Relaxed point defects in KLaTe2 (R-3m)

Each is one defect in a periodic cell, named by the atoms that it adds and removes. Nearby atoms may have rearranged, and its site needn't be the most stable one. Unless it was free, the lattice is the bulk crystal's, which may come from another functional.

K in place of one Te atom (K13La12Te23, charge +1), relaxed in r2SCAN+rVV10:
48
Lattice="-9.3713 2.7052 -8.0732 -2.3428 -9.4684 -8.0732 -11.7141 1.3526 8.0732" pbc="T T T"
La -11.721 -4.041 -12.191
Te -7.036 -6.829 -10.319
Te -14.057 -2.742 -10.346
Te -9.433 -2.678 -10.317
K -11.722 -6.732 -8.702
K -18.786 -5.397 -8.101
K -11.741 -1.341 -8.103
K -14.512 -5.188 -8.007
K -8.944 -5.168 -7.991
Te -9.414 -8.104 -5.946
Te -4.684 -8.111 -5.855
Te -11.727 -4.098 -5.949
Te -9.367 -0.008 -5.852
Te -21.093 -4.064 -5.793
Te -6.906 -3.991 -5.767
Te -14.079 -0.013 -5.839
Te -16.519 -4.023 -5.742
La -16.367 -6.766 -4.051
La -11.714 -6.759 -4.083
La -7.024 -6.753 -4.096
La -14.077 -2.716 -4.068
La -9.359 -2.715 -4.094
La -16.416 1.341 -4.068
La -11.719 1.349 -4.143
La -7.022 1.338 -4.11
La -4.622 -2.676 -3.985
La -18.794 -2.732 -3.931
Te -14.035 -5.411 -2.295
Te -9.373 -5.415 -2.316
Te -11.709 -1.352 -2.333
Te -16.386 -1.344 -2.264
Te -7.055 -1.347 -2.276
Te -18.732 2.726 -2.298
Te -14.05 2.711 -2.33
Te -2.286 -1.32 -2.245
K -14.043 0.008 -0.053
K -14.029 -8.103 -0.01
K -16.34 -4.052 -0.026
K -11.724 -4.096 -0.029
K -7.058 -4.072 -0.028
K -18.709 0.042 -0.025
K -4.691 -0.028 -0.03
K -9.399 -0.483 0.058
Te -11.663 1.386 2.123
Te -9.403 -2.816 2.326
Te -14.045 -2.688 2.263
Te -16.381 1.351 2.269
La -11.704 -1.321 4.02

K in place of one Te atom (K13La12Te23, charge +3), loosely relaxed in r2SCAN+rVV10:
48
Lattice="-9.3713 2.7052 -8.0732 -2.3428 -9.4684 -8.0732 -11.7141 1.3526 8.0732" pbc="T T T"
La -11.705 -3.614 -12.457
K -11.817 -6.718 -10.497
Te -7.143 -6.856 -10.309
Te -13.944 -2.802 -10.345
Te -9.516 -2.762 -10.316
K -23.396 -5.4 -8.055
K -18.721 -5.376 -8.101
K -4.698 -5.429 -8.087
K -7.055 -1.363 -8.088
K -11.705 -1.344 -8.056
K -14.318 -5.256 -7.879
K -9.145 -5.283 -7.87
Te -14.332 -0.16 -5.991
Te -9.358 -8.136 -5.838
Te -11.728 -4.039 -5.843
Te -4.563 -8.174 -5.694
Te -16.517 -4.057 -5.711
Te -6.915 -3.998 -5.742
Te -9.357 0.125 -5.691
Te -21.192 -4.121 -5.648
La -12.105 1.12 -4.427
La -6.651 1.14 -4.353
La -7.005 -6.755 -4.06
La -11.688 -6.747 -4.064
La -9.352 -2.702 -4.059
La -16.312 -6.768 -3.976
La -14.119 -2.77 -3.998
La -16.483 1.331 -3.999
La -18.793 -2.735 -3.908
La -4.647 -2.684 -3.924
Te -9.361 -5.413 -2.313
Te -11.663 -1.236 -2.346
Te -7.051 -1.231 -2.266
Te -13.921 2.689 -2.347
Te -14.012 -5.412 -2.216
Te -16.407 -1.358 -2.221
Te -2.309 -1.337 -2.189
Te -18.72 2.738 -2.218
K -13.939 0.074 -0.174
K -7.163 -4.144 -0.08
K -11.667 -4.054 -0.033
K -4.677 0 0.014
K -9.365 -0.288 0.186
Te -14.028 -2.417 2.104
Te -16.154 1.24 2.113
Te -11.678 1.377 2.226
Te -9.425 -2.801 2.36
La -11.67 -1.27 4.095

K in place of one Te atom (K13La12Te23, charge +2, atomic moments summing to 0.3 μB), loosely relaxed in r2SCAN+rVV10:
48
Lattice="-9.3713 2.7052 -8.0732 -2.3428 -9.4684 -8.0732 -11.7141 1.3526 8.0732" pbc="T T T"
La -11.726 -3.96 -12.231
Te -14.038 -2.754 -10.352
Te -7.058 -6.851 -10.323
Te -9.466 -2.689 -10.322
K -11.709 -6.739 -8.468
K -18.788 -5.387 -8.106
K -11.739 -1.327 -8.102
K -14.55 -5.171 -8.01
K -8.896 -5.143 -7.994
Te -9.413 -8.108 -5.953
Te -11.732 -4.09 -5.949
Te -14.108 -0.03 -5.87
Te -4.668 -8.121 -5.838
Te -21.119 -4.076 -5.771
Te -9.366 0.016 -5.837
Te -16.529 -4.017 -5.73
Te -6.891 -3.98 -5.748
La -11.798 1.303 -4.195
La -6.948 1.291 -4.159
La -11.704 -6.754 -4.071
La -7.024 -6.754 -4.103
La -14.093 -2.725 -4.058
La -9.36 -2.709 -4.1
La -16.433 1.334 -4.062
La -16.357 -6.761 -4.048
La -4.62 -2.67 -3.966
La -18.803 -2.739 -3.92
Te -14.031 -5.408 -2.297
Te -9.361 -5.407 -2.322
Te -16.394 -1.348 -2.268
Te -11.708 -1.334 -2.343
Te -7.056 -1.317 -2.281
Te -2.279 -1.313 -2.252
Te -18.728 2.726 -2.299
Te -14.036 2.698 -2.346
K -14.04 0.005 -0.077
K -14.026 -8.099 -0.016
K -16.343 -4.055 -0.032
K -11.717 -4.102 -0.034
K -7.068 -4.079 -0.036
K -18.715 0.042 -0.034
K -4.681 -0.03 -0.029
K -9.401 -0.532 0.059
Te -11.666 1.382 2.115
Te -14.038 -2.655 2.233
Te -16.35 1.342 2.23
Te -9.404 -2.832 2.34
La -11.693 -1.312 4.028

K in place of one La atom (K13La11Te24, charge -2), relaxed in r2SCAN+rVV10:
48
Lattice="-9.3713 2.7052 -8.0732 -2.3428 -9.4684 -8.0732 -11.7141 1.3526 8.0732" pbc="T T T"
La -11.715 -4.057 -12.117
Te -11.713 -6.766 -10.326
Te -7.051 -6.759 -10.345
Te -14.023 -2.707 -10.333
Te -9.38 -2.73 -10.347
K -18.767 -5.4 -8.123
K -4.746 -5.396 -8.059
K -7.047 -1.419 -8.058
K -11.691 -1.289 -8.093
K -14.025 -5.426 -8.03
K -9.406 -5.431 -8.024
K -16.325 -1.315 -8.048
Te -9.215 -8.199 -5.896
Te -11.708 -3.882 -5.898
Te -4.659 -8.122 -5.809
Te -21.082 -4.06 -5.827
Te -16.408 -4.056 -5.843
Te -7.028 -4.06 -5.811
Te -14.044 0.005 -5.788
Te -9.359 0.023 -5.806
La -16.34 -6.756 -4.052
K -11.714 -6.765 -4.038
La -7.081 -6.773 -4.026
La -14.029 -2.751 -4.039
La -9.406 -2.752 -4.029
La -18.737 -2.706 -4.045
La -4.684 -2.708 -4.04
La -7.024 1.349 -4.038
La -16.424 1.393 -4.042
La -11.713 1.351 -4.037
Te -16.408 -1.361 -2.292
Te -2.34 -1.353 -2.268
Te -7.01 -1.331 -2.262
Te -14.21 -5.328 -2.182
Te -9.208 -5.319 -2.171
Te -11.708 -1.34 -2.237
Te -18.744 2.524 -2.182
Te -14.044 2.698 -2.239
K -14.019 -8.098 -0.057
K -11.72 -4.088 -0.049
K -14.127 -0.04 -0.03
K -9.363 0.028 0.044
K -4.622 -0.014 -0.021
Te -9.375 -2.72 2.23
Te -11.873 1.258 2.166
Te -14.071 -2.728 2.257
Te -16.427 1.351 2.256
La -11.676 -1.307 4.023

K in place of one La atom (K13La11Te24, charge -1, atomic moments summing to 0.6 μB), relaxed in r2SCAN+rVV10:
48
Lattice="-9.3713 2.7052 -8.0732 -2.3428 -9.4684 -8.0732 -11.7141 1.3526 8.0732" pbc="T T T"
La -11.714 -4.055 -12.116
Te -11.703 -6.758 -10.316
Te -7.039 -6.755 -10.347
Te -14.018 -2.706 -10.327
Te -9.368 -2.727 -10.35
K -18.761 -5.4 -8.116
K -16.33 -1.317 -8.059
K -11.679 -1.284 -8.112
K -14.032 -5.423 -8.036
K -9.394 -5.426 -8.033
K -4.757 -5.406 -8.038
K -7.06 -1.426 -8.04
Te -9.207 -8.207 -5.892
Te -11.712 -3.871 -5.891
Te -4.671 -8.128 -5.805
Te -21.093 -4.066 -5.835
Te -7.038 -4.066 -5.803
Te -16.401 -4.046 -5.838
Te -14.035 0.013 -5.805
Te -9.37 0.017 -5.804
La -16.37 -6.769 -4.077
La -18.759 -2.718 -4.066
K -11.713 -6.765 -4.038
La -7.056 -6.761 -4.003
La -14.039 -2.728 -4.042
La -9.381 -2.733 -4.006
La -4.683 -2.708 -4.039
La -7.026 1.347 -4.037
La -16.412 1.375 -4.041
La -11.691 1.362 -4.014
Te -16.416 -1.367 -2.276
Te -7.003 -1.327 -2.255
Te -2.329 -1.347 -2.277
Te -14.22 -5.32 -2.187
Te -9.222 -5.328 -2.178
Te -11.719 -1.345 -2.24
Te -18.739 2.512 -2.187
Te -14.051 2.688 -2.243
K -14.029 -8.104 -0.047
K -11.717 -4.084 -0.041
K -14.121 -0.038 -0.021
K -9.365 0.025 0.036
K -4.611 -0.006 -0.041
Te -14.078 -2.732 2.249
Te -9.363 -2.715 2.234
Te -16.435 1.348 2.248
Te -11.859 1.269 2.172
La -11.701 -1.327 4

La in place of one Te atom (K12La13Te23, charge +1, atomic moments summing to 0.8 μB), loosely relaxed in r2SCAN+rVV10:
48
Lattice="-9.3713 2.7052 -8.0732 -2.3428 -9.4684 -8.0732 -11.7141 1.3526 8.0732" pbc="T T T"
La -11.655 -3.314 -12.612
La -11.88 -5.65 -11.197
Te -13.921 -2.874 -10.334
Te -9.439 -2.712 -10.281
Te -7.052 -6.815 -10.239
K -16.441 -1.485 -8.07
K -7.019 -1.375 -8.075
K -18.794 -5.445 -8.035
K -11.712 -1.375 -8.038
K -9.332 2.628 -8.049
K -14.265 -5.394 -7.886
K -9.268 -5.385 -7.938
Te -14.18 -0.132 -5.869
Te -9.361 -8.152 -5.844
Te -11.73 -4.09 -5.82
Te -6.963 -4.069 -5.789
Te -4.522 -8.217 -5.684
Te -16.514 -4.104 -5.719
Te -9.317 -0.035 -5.735
Te -21.245 -4.19 -5.531
La -11.867 1.103 -4.158
La -7.004 -6.795 -4.09
La -16.435 1.323 -4.057
La -11.705 -6.807 -4.039
La -14.101 -2.793 -3.993
La -9.364 -2.786 -4.018
La -4.633 -2.74 -4.011
La -6.866 1.098 -3.998
La -16.388 -6.813 -3.949
La -18.792 -2.717 -3.916
Te -9.332 -5.488 -2.264
Te -11.722 -1.447 -2.252
Te -14.012 2.736 -2.342
Te -14.034 -5.471 -2.202
Te -6.999 -1.498 -2.184
Te -16.401 -1.353 -2.237
Te -2.321 -1.413 -2.204
Te -18.712 2.691 -2.246
K -14.014 0.269 -0.19
K -11.674 -4.126 -0.001
K -16.363 -4.046 0.012
K -4.645 -0.056 0.044
K -9.397 -0.031 -0.017
Te -14.021 -2.135 1.906
Te -9.399 -2.781 2.27
Te -16.345 1.299 2.269
Te -11.708 1.383 2.286
La -11.687 -1.36 4.041

La in place of one Te atom (K12La13Te23, charge +3, atomic moments summing to 0.8 μB), relaxed in r2SCAN+rVV10:
48
Lattice="-9.3713 2.7052 -8.0732 -2.3428 -9.4684 -8.0732 -11.7141 1.3526 8.0732" pbc="T T T"
La -11.736 -3.936 -12.626
Te -7.026 -6.845 -10.339
Te -13.934 -2.905 -10.255
Te -9.544 -2.876 -10.253
La -11.729 -4.814 -9.199
K -18.795 -5.433 -8.12
K -16.453 -1.399 -8.072
K -7.011 -1.387 -8.037
K -11.686 -1.117 -7.978
K -14.748 -5.615 -7.846
K -8.689 -5.569 -7.798
Te -11.708 -4.124 -6.044
Te -4.757 -8.203 -5.886
Te -9.383 -8.196 -5.838
Te -21.058 -4.147 -5.838
Te -14.118 -0.056 -5.831
Te -9.338 0.036 -5.756
Te -16.522 -4.025 -5.721
Te -6.856 -4.043 -5.663
La -11.697 -6.83 -4.062
La -9.334 -2.721 -4.059
La -16.482 1.272 -4.052
La -11.83 1.254 -4.144
La -6.893 1.26 -4.122
La -16.35 -6.781 -4.007
La -7.045 -6.845 -4.038
La -18.795 -2.75 -3.985
La -14.098 -2.732 -4.037
La -4.601 -2.67 -3.959
Te -13.994 -5.422 -2.298
Te -9.364 -5.436 -2.324
Te -16.433 -1.408 -2.259
Te -11.702 -1.372 -2.332
Te -7.04 -1.363 -2.262
Te -14.082 2.621 -2.332
Te -18.76 2.662 -2.26
Te -2.287 -1.345 -2.224
K -11.681 -4.075 -0.06
K -14.065 -0.024 -0.095
K -16.326 -4.077 -0.038
K -9.395 -0.143 0.018
K -4.716 -0.087 -0.023
K -21.052 4.051 -0.02
Te -14.051 -2.531 2.163
Te -11.699 1.281 2.245
Te -9.446 -2.795 2.29
Te -16.333 1.316 2.257
La -11.714 -1.367 4.05

La in place of one Te atom (K12La13Te23, charge -1), loosely relaxed in r2SCAN+rVV10:
48
Lattice="-9.3713 2.7052 -8.0732 -2.3428 -9.4684 -8.0732 -11.7141 1.3526 8.0732" pbc="T T T"
La -11.681 -4.178 -12.081
Te -14.113 -2.768 -10.36
Te -9.424 -2.698 -10.304
Te -7.155 -6.799 -10.217
La -10.208 -7.659 -9.642
K -18.728 -5.399 -8.11
K -14.059 -5.446 -8.093
K -4.697 -5.366 -8.057
K -11.846 -1.368 -8.113
K -9.282 -4.926 -7.809
Te -9.522 -8.028 -6.089
Te -21.09 -3.972 -5.958
Te -9.478 -0.048 -6.015
Te -4.679 -8.087 -5.829
Te -16.438 -4.058 -5.813
Te -11.774 -3.984 -5.762
Te -6.968 -3.956 -5.758
Te -14.036 0.035 -5.778
La -7.081 1.352 -4.267
La -11.777 -6.715 -4.055
La -7.063 -6.735 -4.095
La -16.414 1.365 -4.099
La -16.512 -6.737 -4.002
La -18.835 -2.792 -4.008
La -14.134 -2.662 -4.032
La -4.681 -2.669 -3.969
La -9.362 -2.576 -4.022
La -11.551 1.4 -4.021
Te -14.063 2.74 -2.355
Te -14.11 -5.369 -2.268
Te -9.395 -5.382 -2.318
Te -16.462 -1.318 -2.267
Te -11.755 -1.311 -2.264
Te -18.731 2.744 -2.296
Te -7.047 -1.257 -2.159
Te -2.357 -1.315 -2.202
K -14.046 -8.083 -0.031
K -7.049 -4.066 0.004
K -11.762 -4.048 -0.032
K -14.092 0.01 -0.027
K -18.724 0.078 -0.02
K -4.601 -0.037 0.079
K -9.772 -0.325 0.268
Te -16.35 1.309 2.185
Te -9.421 -2.795 2.343
Te -14.06 -2.729 2.323
Te -11.809 1.373 2.316
La -11.761 -1.338 4.089

La in place of one Te atom (K12La13Te23, charge +2, atomic moments summing to 1.4 μB), loosely relaxed in r2SCAN+rVV10:
48
Lattice="-9.3713 2.7052 -8.0732 -2.3428 -9.4684 -8.0732 -11.7141 1.3526 8.0732" pbc="T T T"
La -11.677 -3.471 -12.562
La -11.856 -6.159 -11.372
Te -13.928 -2.847 -10.355
Te -9.464 -2.717 -10.322
Te -7.001 -6.793 -10.226
K -16.481 -1.511 -8.114
K -9.346 2.676 -8.053
K -18.777 -5.413 -8.039
K -11.693 -1.335 -8.028
K -7.066 -1.314 -8.031
K -14.215 -5.353 -7.92
K -9.249 -5.361 -7.948
Te -14.297 -0.165 -5.944
Te -9.358 -8.14 -5.839
Te -11.711 -4.035 -5.825
Te -6.978 -4.018 -5.773
Te -4.587 -8.221 -5.703
Te -16.503 -4.1 -5.737
Te -21.194 -4.202 -5.575
Te -9.356 0.217 -5.53
La -12.12 1.037 -4.168
La -11.684 -6.752 -4.06
La -7.024 -6.759 -4.067
La -16.327 -6.793 -3.979
La -14.128 -2.795 -4.001
La -9.368 -2.714 -3.999
La -4.634 -2.732 -3.977
La -6.653 1.074 -4.027
La -16.482 1.337 -4.039
La -18.771 -2.718 -3.918
Te -9.359 -5.439 -2.276
Te -14.029 2.757 -2.296
Te -14.02 -5.446 -2.207
Te -6.98 -1.474 -2.173
Te -11.753 -1.446 -2.246
Te -2.311 -1.375 -2.207
Te -16.411 -1.331 -2.227
Te -18.724 2.733 -2.228
K -13.979 0.176 -0.167
K -11.67 -4.121 0.006
K -16.374 -4.031 0.012
K -9.38 -0.088 -0.005
K -4.654 -0.045 0.043
Te -14.002 -2.289 2
Te -16.229 1.248 2.197
Te -9.414 -2.775 2.292
Te -11.674 1.374 2.255
La -11.661 -1.293 4.071

La in place of one Te atom (K12La13Te23, charge +4, atomic moments summing to 0.3 μB), loosely relaxed in r2SCAN+rVV10:
48
Lattice="-9.3713 2.7052 -8.0732 -2.3428 -9.4684 -8.0732 -11.7141 1.3526 8.0732" pbc="T T T"
La -11.75 -3.97 -12.682
Te -7.015 -6.853 -10.363
Te -13.905 -2.929 -10.261
Te -9.565 -2.896 -10.256
La -11.716 -4.612 -9.005
K -18.799 -5.435 -8.127
K -16.459 -1.4 -8.071
K -7.014 -1.388 -8.021
K -11.681 -1.025 -7.961
K -14.779 -5.66 -7.878
K -8.642 -5.606 -7.81
Te -11.71 -4.122 -5.978
Te -4.76 -8.191 -5.894
Te -9.402 -8.196 -5.841
Te -21.072 -4.138 -5.84
Te -14.133 -0.065 -5.836
Te -6.85 -4.052 -5.653
Te -16.5 -4.029 -5.736
Te -9.335 0.051 -5.732
La -11.861 1.243 -4.156
La -16.496 1.263 -4.061
La -6.865 1.253 -4.138
La -11.698 -6.857 -4.023
La -7.084 -6.858 -4.049
La -16.334 -6.776 -4.013
La -18.769 -2.769 -4.011
La -14.124 -2.72 -4.004
La -9.303 -2.707 -4.032
La -4.602 -2.641 -3.976
Te -14.104 2.608 -2.351
Te -13.99 -5.419 -2.293
Te -9.358 -5.437 -2.321
Te -16.458 -1.407 -2.252
Te -11.699 -1.367 -2.338
Te -7.019 -1.355 -2.258
Te -18.769 2.636 -2.253
Te -2.281 -1.344 -2.249
K -16.347 -4.084 -0.065
K -11.662 -4.075 -0.078
K -14.068 -0.044 -0.098
K -9.391 -0.159 0.023
K -4.716 -0.085 -0.029
Te -14.055 -2.593 2.16
Te -16.315 1.316 2.239
Te -11.683 1.285 2.234
Te -9.458 -2.808 2.289
La -11.703 -1.339 4.021
K -11.682 1.336 8.035

La in place of one Te atom (K12La13Te23, charge -2, atomic moments summing to 0.3 μB), relaxed in r2SCAN+rVV10:
48
Lattice="-9.3713 2.7052 -8.0732 -2.3428 -9.4684 -8.0732 -11.7141 1.3526 8.0732" pbc="T T T"
La -11.73 -4.354 -12.265
La -11.644 -6.736 -10.549
Te -7.141 -6.763 -10.329
Te -14.031 -2.78 -10.318
Te -9.428 -2.798 -10.326
K -18.675 -5.434 -8.106
K -11.759 -1.419 -8.108
K -14.177 -5.366 -7.935
K -9.248 -5.339 -7.926
Te -4.802 -8.053 -6.041
Te -20.975 -3.99 -6.04
Te -9.376 -0.124 -6.041
Te -9.379 -8.111 -5.784
Te -11.715 -4.063 -5.783
Te -16.402 -4.028 -5.757
Te -6.997 -4.036 -5.78
Te -13.974 0.049 -5.793
La -7.281 1.489 -4.201
La -11.39 1.543 -4.142
La -16.489 -6.752 -3.997
La -11.728 -6.767 -3.996
La -6.954 -6.785 -4.03
La -18.813 -2.743 -4.027
La -4.7 -2.713 -3.989
La -14.005 -2.632 -4.011
La -9.355 -2.623 -4.03
La -16.308 1.36 -4.01
Te -14.076 -5.381 -2.26
Te -9.35 -5.393 -2.287
Te -16.392 -1.347 -2.263
Te -11.669 -1.264 -2.259
Te -18.728 2.68 -2.262
Te -13.959 2.707 -2.256
Te -2.356 -1.36 -2.229
Te -7.081 -1.29 -2.245
K -14.055 -8.107 -0.024
K -16.422 -4.01 -0.035
K -11.708 -3.98 -0.035
K -6.996 -4.037 -0.005
K -18.715 -0.036 -0.036
K -14.043 0.007 0.028
K -4.767 -0.004 -0.037
K -9.398 -0.118 0.137
Te -14.083 -2.755 2.29
Te -9.349 -2.716 2.318
Te -11.75 1.336 2.342
Te -16.453 1.357 2.287
La -11.751 -1.432 4.075

La in place of one K atom (K11La13Te24, charge +2), relaxed in r2SCAN+rVV10:
48
Lattice="-9.3713 2.7052 -8.0732 -2.3428 -9.4684 -8.0732 -11.7141 1.3526 8.0732" pbc="T T T"
La -11.705 -4.041 -12.129
Te -11.717 -6.765 -10.395
Te -7.059 -6.748 -10.361
Te -14.063 -2.74 -10.379
Te -9.373 -2.74 -10.36
K -18.643 -5.403 -8.081
K -14.046 -5.435 -8.076
K -9.392 -5.42 -8.073
K -4.726 -5.351 -8.078
K -11.776 -1.434 -8.069
K -6.993 -1.416 -8.073
La -9.371 2.701 -8.076
Te -4.58 -8.18 -6.007
Te -21.192 -4.124 -6.012
Te -9.375 0.12 -6.004
Te -9.404 -8.138 -5.779
Te -16.372 -4.066 -5.775
Te -11.747 -4.076 -5.777
Te -7 -4.041 -5.8
Te -14.099 -0.025 -5.773
La -7.033 -6.768 -4.084
La -18.758 -2.712 -4.077
La -9.377 -2.708 -4.081
La -11.731 1.344 -4.055
La -7.011 1.347 -4.053
La -16.419 -6.759 -4.024
La -11.7 -6.756 -4.017
La -14.051 -2.707 -3.992
La -4.671 -2.701 -4
La -16.396 1.356 -3.992
Te -9.33 -5.391 -2.301
Te -16.431 -1.372 -2.276
Te -11.682 -1.338 -2.296
Te -7.056 -1.345 -2.301
Te -14.028 2.726 -2.296
Te -14.055 -5.534 -2.07
Te -2.234 -1.291 -2.067
Te -18.848 2.765 -2.07
K -7.028 -4.06 -0.002
K -11.656 -3.978 -0.004
K -14.042 0.009 -0.006
K -9.383 0.023 -0.001
K -4.784 -0.009 0.006
Te -14.057 -2.673 2.28
Te -9.364 -2.674 2.299
Te -16.371 1.335 2.283
Te -11.714 1.353 2.318
La -11.721 -1.374 4.048
